Relaxed structures from a DFT study of interstitial H in amorphous In-Zn oxide (In:Zn = 1:2)

They can include metastable forms and reference structures, such as a clean host or a free molecule. Learned potentials proposed many of the starting structures, and made any amorphous part.

A periodic cell (HIn24O84Zn48, charge +1), relaxed in r2SCAN:
157
Lattice="12.4829 0 0 0 12.4829 0 0 0 12.4829" pbc="T T T"
Zn 2.641 0.08 0.132
O 12.242 11.883 0.121
In 4.87 7.928 0.273
O 11.697 2.907 0.608
O 8.186 3.811 0.648
O 2.336 4.537 0.559
In 8.373 8.983 0.63
O 8.971 6.842 0.693
O 11.415 8.431 0.848
O 7.467 11.056 0.831
Zn 5.578 11.402 0.816
O 9.399 0.79 0.851
Zn 11.321 0.988 0.884
O 2.819 7.747 0.923
O 2.297 10.808 1.037
O 2.237 1.657 1.137
O 5.673 6.023 1.083
O 5.121 2.826 1.179
Zn 10.003 3.598 1.208
Zn 4.198 4.573 1.316
O 11.215 5.491 1.27
In 0.508 4.463 1.565
O 5.114 9.618 1.702
Zn 6.872 3.181 2.007
In 0.565 11.391 2.141
Zn 3.858 1.693 2.215
Zn 12.327 7.897 2.393
In 8.291 12.254 2.36
O 4.743 12.411 2.448
In 9.626 6.2 2.615
O 12.211 0.738 2.685
O 8.434 8.836 2.722
O 0.946 6.396 2.831
Zn 2.722 7.257 2.807
In 3.542 10.642 2.801
O 7.427 1.563 3.105
O 9.715 4.041 3.083
O 3.671 5.526 3.067
Zn 5.577 6.127 3.081
Zn 6.568 9.411 3.079
O 12.348 9.717 3.255
O 9.875 11.421 3.33
Zn 1.251 1.713 3.412
O 0.638 3.684 3.47
O 6.439 4.412 3.532
O 1.998 11.777 3.663
O 10.846 7.405 3.81
In 10.182 9.466 3.798
O 3.079 2.394 3.872
O 2.92 8.892 3.905
O 6.874 11.248 3.869
Zn 5.864 0.538 3.95
H 7.619 5.351 3.97
O 5.707 7.842 3.981
Zn 11.002 0.212 4.131
Zn 8.763 2.588 4.085
Zn 11.321 3.608 4.176
O 8.275 6.076 4.271
In 2.592 4.387 4.429
Zn 0.084 6.062 4.541
Zn 1.149 9.293 4.726
O 10.497 1.977 4.811
Zn 7.017 7.296 5.298
Zn 4.308 8.467 5.309
In 5.947 3.674 5.435
O 5.378 1.56 5.521
Zn 1.332 12.093 5.475
O 1.064 1.609 5.582
O 10.987 5.02 5.551
O 0.466 7.694 5.669
Zn 7.194 10.814 5.675
O 7.976 3.119 5.805
O 11.744 12.081 5.819
O 1.309 5.12 5.903
O 10.332 9.431 5.933
In 3.147 1.845 6.031
Zn 11.064 7.545 5.998
O 3.935 3.9 6.09
In 8.895 5.081 6.193
O 7.208 8.983 6.212
O 6.703 5.609 6.326
O 3.782 6.931 6.355
O 1.18 10.318 6.375
O 3.274 12.307 6.504
In 11.612 1.528 6.609
O 4.622 9.872 6.65
Zn 5.171 0.004 6.905
Zn 8.025 1.431 6.871
Zn 11.716 10.523 6.924
O 7.116 12.165 7.008
Zn 12.21 4.762 7.072
In 1.824 6.874 7.076
O 9.601 6.944 7.099
Zn 8.899 8.787 7.109
Zn 5.247 6.253 7.413
In 2.855 10.442 7.574
O 9.822 1.284 7.654
Zn 6.054 9.447 7.942
O 11.953 3.128 7.955
Zn 3.337 4.212 7.99
O 2.687 2.375 8.161
O 8.934 4.615 8.254
O 12.28 6.386 8.319
O 2.092 8.505 8.535
O 5.076 0.858 8.726
O 7.478 2.062 8.713
O 5.269 4.538 8.662
Zn 9.366 2.866 8.767
O 2.507 5.731 8.811
O 5.512 7.66 8.792
O 8.191 9.098 8.847
O 11.62 10.11 8.81
Zn 5.668 2.66 8.911
O 12.217 0.457 9.095
In 9.989 6.285 9.131
In 0.883 2.211 9.196
Zn 7.223 4.899 9.218
In 6.986 0.004 9.386
O 2.727 11.379 9.422
Zn 10.339 0.626 9.469
O 5.938 10.676 9.456
Zn 3.402 0.937 9.604
In 0.199 8.361 9.582
In 3.607 7.498 9.666
Zn 0.685 5.381 9.854
In 9.77 9.905 9.862
Zn 7.055 8.022 10.025
O 8.972 11.888 9.985
O 8.077 6.36 10.211
O 10.674 7.965 10.276
In 0.774 11.654 10.355
Zn 4.358 10.807 10.508
O 9.874 2.314 10.578
O 0.812 3.625 10.695
O 10.914 5.225 10.699
Zn 4.74 4.509 10.752
O 1.863 0.957 10.867
O 4.029 2.714 10.884
O 6.691 4.112 10.97
Zn 11.34 3.424 11.215
O 0.774 6.88 11.152
O 3.81 9.036 11.172
O 0.654 9.743 11.162
O 4.087 6.231 11.276
O 7.024 0.964 11.397
Zn 8.081 2.603 11.501
Zn 2.257 2.787 11.946
O 9.637 10.163 11.944
O 4.46 12.215 11.942
Zn 5.288 1.659 11.973
O 6.801 8.141 11.961
Zn 8.619 12.117 11.959
In 11.082 6.796 12.081
In 7.429 5.717 12.232
Zn 2.29 6.282 12.183
Zn 2.17 9.272 12.299
Zn 11.534 10.088 12.429

A periodic cell (HIn24O84Zn48, charge +1), relaxed in HSE06:
157
Lattice="12.4829 0 0 0 12.4829 0 0 0 12.4829" pbc="T T T"
Zn 2.555 0.028 0.035
In 4.87 7.933 0.254
O 12.203 11.857 0.313
O 11.681 2.91 0.629
O 8.167 3.808 0.648
O 2.304 4.548 0.568
In 8.363 8.989 0.629
O 8.952 6.846 0.721
O 11.475 8.415 0.795
O 7.453 11.069 0.84
Zn 5.552 11.406 0.813
O 9.395 0.759 0.912
O 2.836 7.761 0.898
Zn 11.319 0.991 0.964
O 2.237 1.636 1.018
O 5.663 6.025 1.062
O 2.29 10.808 1.052
O 5.088 2.813 1.187
Zn 9.98 3.594 1.22
Zn 4.178 4.563 1.323
O 11.201 5.489 1.264
In 0.488 4.467 1.574
O 5.103 9.613 1.689
Zn 6.844 3.163 2.01
Zn 3.769 1.667 2.184
In 0.579 11.417 2.198
Zn 12.285 7.923 2.403
In 8.269 12.234 2.39
O 4.701 12.412 2.437
In 9.632 6.189 2.617
O 8.441 8.903 2.707
O 12.21 0.756 2.784
O 0.929 6.422 2.797
Zn 2.709 7.254 2.769
In 3.537 10.626 2.783
O 7.426 1.559 3.114
O 9.701 4.041 3.09
O 3.666 5.527 3.067
Zn 5.582 6.119 3.06
Zn 6.555 9.419 3.066
O 12.297 9.743 3.272
O 0.604 3.754 3.498
O 6.438 4.412 3.535
Zn 1.155 1.781 3.566
O 9.731 11.457 3.558
O 2.003 11.696 3.707
O 10.81 7.431 3.791
In 10.165 9.491 3.828
Zn 5.834 0.545 3.926
O 3.026 2.399 3.86
O 2.916 8.876 3.881
O 6.804 11.249 3.865
H 7.63 5.36 3.978
O 5.729 7.828 3.967
Zn 8.758 2.582 4.104
Zn 10.978 0.22 4.196
Zn 11.28 3.636 4.214
O 8.285 6.074 4.271
In 2.623 4.393 4.439
Zn 0.154 6.049 4.527
Zn 1.146 9.288 4.709
O 10.497 2.002 4.87
Zn 7.041 7.317 5.29
Zn 4.3 8.415 5.265
In 5.958 3.684 5.429
O 5.37 1.583 5.5
Zn 1.34 12.09 5.5
O 1.079 1.608 5.635
O 10.98 5.076 5.56
O 0.474 7.674 5.659
Zn 7.225 10.834 5.651
O 7.971 3.141 5.819
O 1.337 5.113 5.902
Zn 11.052 7.492 5.949
O 11.767 12.09 5.865
In 3.165 1.84 6.021
O 10.367 9.4 5.954
O 3.952 3.89 6.072
In 8.882 5.093 6.215
O 7.26 9.003 6.206
O 6.707 5.626 6.316
O 3.769 6.919 6.361
O 1.197 10.299 6.374
O 3.313 12.305 6.484
O 4.655 9.821 6.594
In 11.612 1.516 6.663
Zn 5.203 0.057 6.912
Zn 8.029 1.448 6.891
Zn 11.735 10.492 6.915
O 7.134 12.177 6.995
Zn 12.214 4.774 7.061
In 1.82 6.868 7.082
O 9.607 6.932 7.119
Zn 8.926 8.775 7.128
Zn 5.247 6.255 7.407
In 2.915 10.401 7.482
O 9.814 1.319 7.678
O 11.995 3.139 7.944
Zn 6.07 9.44 7.91
Zn 3.352 4.203 7.976
O 2.702 2.364 8.145
O 8.928 4.633 8.268
O 12.302 6.382 8.322
O 2.095 8.486 8.533
O 5.101 0.847 8.744
O 7.475 2.057 8.741
O 5.279 4.533 8.655
Zn 9.339 2.884 8.793
O 2.525 5.722 8.802
O 5.522 7.663 8.79
O 11.689 10.153 8.849
O 8.252 9.095 8.875
O 12.207 0.484 8.983
Zn 5.67 2.653 8.994
In 9.988 6.292 9.145
In 0.904 2.205 9.178
Zn 7.216 4.93 9.227
O 2.781 11.318 9.314
O 5.977 10.67 9.424
In 7.009 12.481 9.395
Zn 10.338 0.652 9.478
Zn 3.403 0.903 9.561
In 0.226 8.336 9.605
In 3.618 7.498 9.652
Zn 0.707 5.371 9.847
In 9.806 9.915 9.887
Zn 7.071 8.04 10.028
In 0.801 11.551 10.043
O 8.996 11.89 10.011
O 8.085 6.371 10.238
O 10.705 7.97 10.257
Zn 4.392 10.79 10.473
O 9.875 2.325 10.592
O 0.816 3.599 10.681
Zn 4.739 4.525 10.739
O 10.916 5.236 10.705
O 1.821 0.848 10.751
O 4.03 2.716 10.856
O 6.686 4.131 10.97
O 0.784 6.87 11.141
O 0.676 9.797 11.131
Zn 11.348 3.43 11.228
O 3.819 9.033 11.151
O 4.078 6.241 11.26
O 7.01 0.966 11.398
Zn 8.058 2.609 11.496
Zn 2.262 2.797 11.916
O 4.436 12.194 11.911
Zn 5.248 1.631 11.98
O 6.798 8.16 11.966
O 9.64 10.142 11.954
Zn 8.618 12.124 11.988
In 11.092 6.793 12.077
In 7.431 5.717 12.245
Zn 2.297 6.292 12.187
Zn 2.185 9.308 12.287
Zn 11.555 10.107 12.431

A periodic cell (HIn24O84Zn48, charge +1), relaxed in r2SCAN:
157
Lattice="12.4829 0 0 0 12.4829 0 0 0 12.4829" pbc="T T T"
Zn 2.538 0.048 0.054
In 4.886 7.917 0.294
O 12.192 11.896 0.262
O 11.674 2.971 0.628
O 8.218 3.654 0.575
O 2.352 4.54 0.595
In 8.388 8.954 0.635
H 8.969 1.578 0.805
O 8.934 6.803 0.757
O 7.428 11.069 0.831
Zn 5.52 11.4 0.805
O 9.428 0.725 0.876
Zn 11.482 1.085 0.914
O 2.836 7.765 0.932
O 11.381 8.462 0.853
O 2.194 1.639 1.067
O 5.085 2.786 1.135
O 5.718 6.015 1.099
O 2.283 10.822 1.061
Zn 10.025 3.845 1.193
O 11.208 5.537 1.345
Zn 4.236 4.567 1.386
In 0.527 4.521 1.604
O 5.102 9.628 1.709
Zn 6.852 3.117 1.952
Zn 3.781 1.686 2.183
In 0.56 11.422 2.2
Zn 12.325 7.905 2.382
O 4.729 12.43 2.439
In 8.195 12.093 2.471
O 12.214 0.796 2.747
O 8.429 8.928 2.717
In 9.511 6.249 2.757
O 0.982 6.429 2.833
Zn 2.775 7.271 2.819
In 3.532 10.659 2.815
O 7.464 1.493 3.06
O 9.666 4.072 3.097
O 3.716 5.558 3.096
Zn 5.733 6.044 3.134
Zn 6.531 9.368 3.094
O 12.366 9.728 3.272
O 9.923 11.429 3.266
O 6.279 4.23 3.449
Zn 1.196 1.773 3.523
O 0.609 3.748 3.515
O 2.011 11.81 3.688
O 10.895 7.451 3.785
In 10.207 9.481 3.811
Zn 5.823 0.577 3.937
O 3.04 2.412 3.862
O 2.92 8.91 3.917
O 6.798 11.217 3.925
O 5.69 7.811 3.966
Zn 10.955 0.255 4.141
Zn 8.713 2.627 4.073
Zn 11.27 3.643 4.192
In 2.626 4.425 4.446
Zn 0.135 6.045 4.544
O 8.388 6.297 4.453
Zn 1.14 9.257 4.739
O 10.466 2.007 4.835
Zn 7.028 7.308 5.293
Zn 4.312 8.439 5.293
In 5.945 3.699 5.41
O 5.362 1.566 5.518
Zn 1.318 12.086 5.486
O 1.046 1.615 5.627
O 11.008 5.076 5.555
O 0.45 7.676 5.693
Zn 7.096 10.799 5.744
O 7.957 3.123 5.808
O 11.731 12.064 5.796
Zn 11.01 7.493 5.917
O 10.326 9.428 5.941
In 3.137 1.854 6.028
O 1.33 5.102 5.951
O 3.93 3.892 6.1
In 8.85 5.142 6.143
O 6.638 5.595 6.336
O 7.187 8.978 6.268
O 3.746 6.957 6.383
O 1.175 10.307 6.38
O 3.264 12.311 6.49
In 11.599 1.502 6.625
O 4.658 9.877 6.605
Zn 5.153 0.036 6.9
Zn 8.004 1.476 6.89
Zn 11.711 10.496 6.909
O 7.1 12.202 7.031
Zn 12.192 4.765 7.082
In 1.796 6.875 7.111
Zn 8.895 8.764 7.118
O 9.643 6.962 7.168
Zn 5.22 6.268 7.414
In 2.889 10.411 7.516
O 9.795 1.265 7.635
O 11.858 3.144 7.988
Zn 3.321 4.216 7.979
Zn 6.046 9.428 7.956
O 2.649 2.386 8.158
O 8.916 4.634 8.221
O 12.304 6.353 8.387
O 2.088 8.504 8.566
O 5.071 0.888 8.719
Zn 9.517 2.922 8.676
O 5.245 4.54 8.672
O 7.512 2.092 8.788
Zn 5.686 2.679 8.843
O 2.527 5.732 8.843
O 5.513 7.659 8.81
O 11.689 10.15 8.845
O 8.213 9.101 8.874
O 12.189 0.469 8.951
In 0.848 2.214 9.191
Zn 7.208 4.93 9.18
In 9.99 6.279 9.155
O 2.766 11.354 9.35
In 6.982 0.003 9.353
Zn 10.319 0.626 9.446
O 5.934 10.68 9.444
Zn 3.389 0.972 9.601
In 0.213 8.33 9.634
In 3.616 7.5 9.692
Zn 0.756 5.374 9.879
In 9.796 9.904 9.871
Zn 7.067 8.027 10.039
O 8.971 11.878 9.972
In 0.774 11.564 10.091
O 8.066 6.355 10.23
O 10.686 7.975 10.299
O 9.894 2.312 10.53
Zn 4.354 10.802 10.495
O 0.799 3.617 10.707
Zn 4.702 4.488 10.739
O 1.781 0.878 10.788
O 10.812 5.227 10.782
O 3.981 2.691 10.875
O 6.664 4.128 10.946
Zn 8.011 2.644 11.225
Zn 11.326 3.434 11.217
O 0.764 6.855 11.204
O 3.816 9.04 11.187
O 0.658 9.783 11.175
O 4.095 6.224 11.296
O 7.031 0.944 11.403
Zn 8.515 12.029 11.923
O 4.415 12.212 11.92
Zn 5.257 1.627 11.96
Zn 2.25 2.806 11.954
O 6.803 8.176 11.966
O 9.617 10.186 11.957
In 11.066 6.803 12.126
In 7.434 5.674 12.241
Zn 2.309 6.287 12.223
Zn 2.183 9.303 12.319
Zn 11.536 10.128 12.448

A periodic cell (HIn24O84Zn48, charge +1), relaxed in HSE06:
157
Lattice="12.4829 0 0 0 12.4829 0 0 0 12.4829" pbc="T T T"
Zn 2.527 0.033 0.021
In 4.886 7.922 0.275
O 12.159 11.877 0.349
O 11.666 2.975 0.632
O 8.208 3.657 0.586
O 2.324 4.549 0.597
In 8.386 8.947 0.635
H 8.958 1.566 0.849
O 8.907 6.796 0.791
O 11.403 8.447 0.815
O 7.427 11.084 0.844
Zn 5.513 11.4 0.815
O 9.421 0.719 0.902
O 2.85 7.774 0.913
Zn 11.48 1.089 0.954
O 2.199 1.63 1.019
O 5.068 2.779 1.143
O 5.705 6.016 1.078
O 2.275 10.825 1.061
Zn 10.019 3.851 1.198
O 11.203 5.541 1.335
Zn 4.218 4.559 1.386
In 0.512 4.533 1.61
O 5.092 9.624 1.704
Zn 6.832 3.109 1.963
Zn 3.744 1.67 2.177
In 0.568 11.429 2.221
Zn 12.295 7.918 2.381
O 4.705 12.422 2.444
In 8.188 12.084 2.485
O 8.433 8.969 2.704
O 12.222 0.796 2.784
In 9.511 6.242 2.767
O 0.968 6.445 2.809
Zn 2.76 7.269 2.791
In 3.522 10.645 2.798
O 7.472 1.489 3.064
O 9.661 4.08 3.099
O 3.7 5.554 3.093
Zn 5.714 6.046 3.114
Zn 6.526 9.374 3.083
O 12.339 9.742 3.272
O 9.857 11.445 3.382
O 0.591 3.787 3.521
O 6.272 4.239 3.456
Zn 1.15 1.818 3.583
O 2.01 11.756 3.704
O 10.873 7.468 3.768
In 10.197 9.49 3.822
Zn 5.819 0.57 3.929
O 3.016 2.421 3.86
O 2.917 8.901 3.898
O 6.779 11.219 3.924
O 5.705 7.805 3.963
Zn 8.718 2.628 4.083
Zn 10.961 0.258 4.173
Zn 11.249 3.668 4.212
In 2.646 4.424 4.453
Zn 0.175 6.048 4.537
O 8.418 6.304 4.475
Zn 1.137 9.258 4.726
O 10.476 2.021 4.855
Zn 7.04 7.314 5.286
Zn 4.301 8.416 5.271
In 5.954 3.704 5.408
O 5.361 1.579 5.504
Zn 1.322 12.088 5.493
O 1.057 1.613 5.645
O 11.009 5.108 5.561
O 0.452 7.67 5.69
Zn 7.12 10.803 5.733
O 7.957 3.136 5.812
O 11.743 12.08 5.83
O 1.351 5.107 5.938
Zn 10.998 7.467 5.895
O 10.332 9.41 5.941
In 3.145 1.85 6.017
O 3.942 3.88 6.088
In 8.844 5.153 6.162
O 6.636 5.598 6.33
O 7.205 8.986 6.272
O 3.736 6.951 6.384
O 1.184 10.302 6.376
O 3.286 12.318 6.485
In 11.6 1.509 6.64
O 4.652 9.848 6.589
Zn 5.17 0.076 6.912
Zn 8.011 1.478 6.891
Zn 11.715 10.48 6.897
O 7.108 12.205 7.021
Zn 12.201 4.776 7.074
In 1.794 6.875 7.111
Zn 8.903 8.749 7.13
O 9.651 6.952 7.189
Zn 5.214 6.267 7.407
In 2.906 10.407 7.476
O 9.8 1.294 7.643
Zn 6.039 9.418 7.939
O 11.914 3.139 7.964
Zn 3.331 4.204 7.971
O 2.659 2.374 8.15
O 8.908 4.647 8.232
O 12.323 6.35 8.384
O 2.083 8.489 8.566
O 5.089 0.878 8.74
Zn 9.462 2.923 8.699
O 5.254 4.532 8.671
O 7.51 2.078 8.787
O 2.544 5.729 8.827
O 5.512 7.655 8.812
O 11.692 10.144 8.846
O 12.191 0.47 8.942
Zn 5.692 2.671 8.904
O 8.246 9.087 8.893
In 0.862 2.2 9.178
Zn 7.204 4.949 9.195
In 9.98 6.285 9.171
O 2.782 11.325 9.306
Zn 10.32 0.639 9.446
O 5.956 10.68 9.423
In 6.998 12.478 9.353
Zn 3.391 0.959 9.58
In 0.22 8.323 9.636
In 3.617 7.504 9.679
Zn 0.779 5.372 9.866
In 9.81 9.902 9.88
Zn 7.071 8.036 10.047
In 0.796 11.533 9.997
O 8.985 11.874 9.981
O 8.064 6.359 10.26
O 10.703 7.971 10.292
O 9.896 2.32 10.535
Zn 4.374 10.796 10.473
O 1.78 0.833 10.743
O 0.802 3.602 10.683
Zn 4.709 4.504 10.729
O 10.802 5.233 10.786
O 3.989 2.701 10.863
O 6.669 4.131 10.951
O 0.663 9.809 11.15
Zn 11.336 3.44 11.215
O 0.768 6.85 11.191
O 3.821 9.038 11.169
Zn 8.014 2.639 11.255
O 4.085 6.234 11.279
O 7.029 0.943 11.394
Zn 2.254 2.816 11.94
Zn 8.513 12.028 11.933
O 4.418 12.199 11.908
Zn 5.243 1.618 11.96
O 6.799 8.202 11.976
O 9.607 10.166 11.955
In 11.086 6.798 12.115
Zn 2.314 6.295 12.22
In 7.436 5.664 12.256
Zn 2.192 9.322 12.302
Zn 11.536 10.128 12.435

A periodic cell (HIn24O84Zn48, charge -1), relaxed in r2SCAN:
157
Lattice="12.4829 0 0 0 12.4829 0 0 0 12.4829" pbc="T T T"
Zn 2.565 0.092 0.039
In 4.872 7.936 0.294
Zn 11.485 0.87 0.625
O 11.609 2.888 0.626
O 8.115 3.73 0.64
O 2.304 4.554 0.605
In 8.376 8.977 0.646
O 8.979 6.82 0.75
O 11.496 8.519 0.81
O 7.462 11.137 0.835
Zn 5.57 11.465 0.809
O 9.471 0.849 0.976
O 2.184 1.683 1.026
O 2.821 7.806 0.959
O 2.171 10.889 1.046
O 5.037 2.818 1.121
O 5.711 6.044 1.105
H 11.534 11.248 1.216
Zn 9.732 2.863 1.306
Zn 4.207 4.603 1.384
O 11.383 5.717 1.391
In 0.428 4.361 1.55
O 5.085 9.674 1.679
Zn 6.791 3.118 1.982
Zn 3.759 1.717 2.17
Zn 12.267 7.743 2.349
In 0.492 11.273 2.334
In 8.281 12.2 2.435
O 4.694 12.459 2.425
O 12.215 0.758 2.587
In 9.611 5.991 2.666
O 8.392 8.981 2.715
In 3.511 10.69 2.774
Zn 2.779 7.299 2.85
O 9.748 3.849 3.012
O 1.05 6.417 2.961
O 7.419 1.526 3.108
O 3.731 5.58 3.094
Zn 5.744 6.051 3.141
Zn 6.511 9.435 3.086
O 12.345 9.592 3.395
Zn 1.183 1.706 3.482
O 0.604 3.689 3.492
O 6.212 4.22 3.467
O 9.79 11.428 3.535
O 1.989 11.816 3.697
O 3.017 2.412 3.842
O 10.822 7.374 3.781
In 10.185 9.433 3.798
Zn 5.811 0.57 3.941
O 2.957 8.954 3.93
O 6.772 11.26 3.902
O 5.712 7.836 3.959
Zn 11.018 0.263 4.09
Zn 8.72 2.563 4.148
Zn 11.303 3.537 4.23
O 8.368 6.13 4.321
In 2.579 4.437 4.387
Zn 0.097 6.028 4.572
Zn 1.169 9.183 4.788
O 10.466 1.94 4.91
Zn 7.142 7.311 5.187
Zn 4.358 8.466 5.309
In 5.933 3.699 5.43
O 5.317 1.568 5.516
O 10.99 5.026 5.518
Zn 1.341 12.075 5.528
O 1.028 1.604 5.6
O 0.423 7.649 5.747
Zn 7.168 10.82 5.697
O 11.771 12.025 5.745
O 7.941 3.103 5.844
Zn 10.982 7.488 5.894
O 10.321 9.403 5.948
In 3.114 1.876 6.009
O 1.33 5.084 5.957
O 3.913 3.925 6.057
In 8.84 5.119 6.133
O 7.21 8.978 6.211
O 6.655 5.632 6.305
O 3.749 7.006 6.417
O 1.202 10.279 6.396
O 3.247 12.329 6.526
O 4.671 9.902 6.64
In 11.593 1.394 6.732
Zn 5.162 0.039 6.895
Zn 11.718 10.478 6.881
Zn 8.052 1.454 6.956
O 7.104 12.193 7.02
Zn 12.173 4.763 7.066
In 1.788 6.862 7.134
O 9.601 6.947 7.127
Zn 8.893 8.775 7.128
Zn 5.263 6.32 7.41
In 2.893 10.418 7.556
O 9.8 1.189 7.781
Zn 3.352 4.264 7.942
O 11.828 3.17 7.981
Zn 6.081 9.469 7.965
O 2.676 2.432 8.128
O 8.961 4.616 8.219
O 12.282 6.36 8.359
O 2.079 8.518 8.576
O 12.319 0.554 8.705
O 5.064 0.88 8.717
Zn 9.512 2.876 8.715
O 5.267 4.582 8.657
O 7.46 2.137 8.784
O 5.508 7.694 8.831
O 11.666 10.199 8.824
Zn 5.62 2.691 8.93
O 2.525 5.739 8.852
O 8.191 9.143 8.864
In 10.022 6.295 9.128
In 0.868 2.308 9.164
Zn 7.258 4.894 9.181
In 6.993 0.041 9.392
O 2.722 11.365 9.383
Zn 3.354 0.922 9.511
O 5.921 10.717 9.457
In 3.595 7.515 9.704
In 0.209 8.426 9.654
Zn 10.507 0.643 9.786
Zn 0.687 5.426 9.901
In 9.773 9.989 9.873
Zn 7.088 8.019 10.039
O 8.942 11.943 10.025
In 0.679 11.691 10.092
O 8.106 6.362 10.215
O 10.678 8.024 10.257
Zn 4.338 10.82 10.505
O 9.844 2.413 10.596
O 0.785 3.661 10.719
Zn 4.728 4.57 10.736
O 1.841 0.971 10.763
O 4.033 2.765 10.822
O 10.928 5.307 10.756
O 6.672 4.182 10.95
O 0.828 6.949 11.158
O 3.793 9.065 11.201
O 0.645 9.877 11.204
Zn 11.284 3.512 11.297
O 4.07 6.265 11.326
O 6.995 0.99 11.421
Zn 7.991 2.672 11.352
O 11.582 12.334 11.41
Zn 5.233 1.669 11.944
Zn 2.279 2.838 11.892
O 4.417 12.229 11.933
O 6.804 8.165 11.971
O 9.592 10.16 11.956
Zn 8.627 12.188 11.997
In 11.053 6.872 12.13
In 7.458 5.699 12.265
Zn 2.269 6.309 12.272
Zn 2.136 9.313 12.322
Zn 11.519 10.252 12.38

A periodic cell (HIn24O84Zn48, charge -1), relaxed in HSE06:
157
Lattice="12.4829 0 0 0 12.4829 0 0 0 12.4829" pbc="T T T"
Zn 2.579 0.08 0.013
In 4.875 7.938 0.278
Zn 11.484 0.88 0.634
O 11.615 2.903 0.631
O 8.108 3.732 0.649
O 2.28 4.558 0.596
In 8.374 8.975 0.646
O 8.962 6.818 0.767
O 11.515 8.509 0.776
O 7.468 11.152 0.849
Zn 5.569 11.456 0.831
O 2.839 7.81 0.944
O 9.474 0.855 0.985
O 2.204 1.673 0.982
O 2.167 10.889 1.049
O 5.027 2.808 1.137
O 5.702 6.042 1.086
H 11.546 11.251 1.23
Zn 9.738 2.882 1.31
Zn 4.187 4.589 1.382
O 11.358 5.712 1.382
In 0.419 4.389 1.556
O 5.08 9.665 1.684
Zn 6.778 3.117 1.995
Zn 3.736 1.697 2.169
In 0.501 11.275 2.338
Zn 12.238 7.768 2.35
In 8.293 12.204 2.437
O 4.677 12.441 2.44
O 12.228 0.748 2.606
In 9.609 6 2.676
O 8.403 9.005 2.701
Zn 2.763 7.291 2.826
In 3.502 10.67 2.766
O 1.028 6.432 2.923
O 9.738 3.863 3.017
O 7.432 1.521 3.111
O 3.711 5.567 3.089
Zn 5.721 6.052 3.122
Zn 6.515 9.434 3.085
O 12.327 9.607 3.394
Zn 1.146 1.738 3.525
O 0.593 3.717 3.489
O 6.21 4.23 3.482
O 9.779 11.438 3.555
O 1.988 11.759 3.712
O 2.998 2.412 3.841
O 10.803 7.397 3.766
In 10.179 9.449 3.807
Zn 5.822 0.559 3.935
O 2.951 8.939 3.916
O 6.782 11.258 3.901
O 5.721 7.829 3.961
Zn 11.02 0.263 4.108
Zn 8.721 2.572 4.157
Zn 11.286 3.561 4.237
O 8.392 6.138 4.344
In 2.597 4.424 4.396
Zn 0.135 6.033 4.562
Zn 1.163 9.184 4.781
O 10.476 1.949 4.914
Zn 7.138 7.307 5.194
Zn 4.341 8.446 5.3
In 5.94 3.7 5.434
O 5.314 1.571 5.503
O 10.991 5.056 5.514
Zn 1.337 12.073 5.533
O 1.038 1.595 5.606
O 0.425 7.642 5.745
Zn 7.2 10.826 5.691
O 7.939 3.115 5.849
O 11.767 12.039 5.772
O 1.349 5.09 5.935
Zn 10.972 7.473 5.872
O 10.316 9.395 5.945
In 3.12 1.866 5.998
O 3.924 3.908 6.048
In 8.838 5.128 6.147
O 7.215 8.988 6.218
O 6.656 5.63 6.312
O 3.739 6.992 6.419
O 1.197 10.277 6.395
O 4.64 9.873 6.64
O 3.255 12.338 6.552
In 11.582 1.4 6.741
Zn 5.174 0.075 6.912
Zn 11.712 10.471 6.884
Zn 8.042 1.46 6.966
O 7.109 12.195 7.013
Zn 12.178 4.774 7.051
In 1.786 6.857 7.133
O 9.609 6.94 7.143
Zn 8.891 8.756 7.137
Zn 5.254 6.314 7.413
In 2.883 10.411 7.541
O 9.796 1.214 7.787
O 11.884 3.159 7.939
Zn 3.371 4.248 7.943
Zn 6.063 9.464 7.952
O 2.684 2.418 8.115
O 8.964 4.625 8.225
O 12.289 6.346 8.35
O 2.067 8.504 8.576
O 12.314 0.559 8.718
O 5.076 0.864 8.742
Zn 9.451 2.87 8.741
O 5.274 4.58 8.662
O 7.442 2.132 8.794
O 2.539 5.738 8.836
O 5.503 7.693 8.835
O 11.656 10.193 8.834
O 8.217 9.134 8.881
In 0.881 2.302 9.143
Zn 5.599 2.678 9.056
In 10.022 6.298 9.138
Zn 7.256 4.908 9.182
In 7.002 0.036 9.396
Zn 3.327 0.858 9.432
O 5.936 10.719 9.44
O 2.711 11.338 9.367
In 3.591 7.522 9.692
In 0.214 8.431 9.665
Zn 10.507 0.647 9.797
Zn 0.702 5.43 9.888
In 9.778 9.985 9.882
Zn 7.091 8.023 10.043
O 8.945 11.938 10.032
In 0.67 11.696 10.09
O 8.109 6.365 10.232
O 10.693 8.018 10.253
Zn 4.355 10.815 10.491
O 9.849 2.418 10.605
O 1.856 0.96 10.728
O 0.788 3.651 10.687
Zn 4.745 4.607 10.735
O 4.072 2.792 10.811
O 10.921 5.316 10.762
O 6.685 4.192 10.954
O 0.837 6.949 11.142
O 3.798 9.064 11.188
O 0.654 9.888 11.191
Zn 11.298 3.52 11.292
O 4.065 6.288 11.313
O 6.993 0.994 11.415
Zn 7.991 2.671 11.373
O 11.593 12.331 11.419
Zn 2.286 2.836 11.865
O 4.433 12.211 11.932
Zn 5.22 1.658 11.951
O 6.801 8.188 11.98
O 9.588 10.14 11.955
Zn 8.619 12.192 12.004
In 11.05 6.869 12.127
In 7.466 5.691 12.274
Zn 2.274 6.317 12.266
Zn 2.147 9.323 12.312
Zn 11.52 10.254 12.374
